Relaxed surfaces of ScTlS2 (P63/mmc)

Miller indices refer to the conventional cell with roughly a = 3.8 Å, c = 14.9 Å. A slab's termination, or an adsorbate's site, needn't be the most stable one. Unless it was free, the lattice is the bulk crystal's, which may come from another functional.

A (0001) slab (8 S, 4 Sc and 4 Tl atoms), relaxed in r2SCAN:
16
Lattice="3.7855 0 0 0 6.5567 0 0 0 29.8608" pbc="T T F"
Tl 1.893 5.528 7.838
S 0 4.381 9.745
S 1.893 1.072 9.788
Sc 0 0.007 11.183
Sc 1.893 3.247 11.175
S 0 2.197 12.587
S 1.893 5.431 12.599
Tl 0 4.362 14.829
Tl 1.893 1.084 15.032
S 0 2.153 17.262
S 1.893 5.476 17.274
Sc 1.893 3.286 18.677
Sc 0 6.525 18.685
S 1.893 1.103 20.116
S 0 4.35 20.073
Tl 0 2.25 22.023

A (0001) slab (4 S, 2 Sc and 2 Tl atoms), relaxed in r2SCAN with the first 3 atoms held:
8
Lattice="3.7855 0 0 -1.8928 3.2784 0 0 0 27.5343" pbc="T T F"
Tl 0 2.186 12.604
S 1.893 1.093 14.93
Sc 0 0 16.344
S 0 2.186 7.806
Sc 0 0 9.028
S 1.893 1.093 10.599
S 0 2.186 17.846
Tl 1.893 1.093 19.965
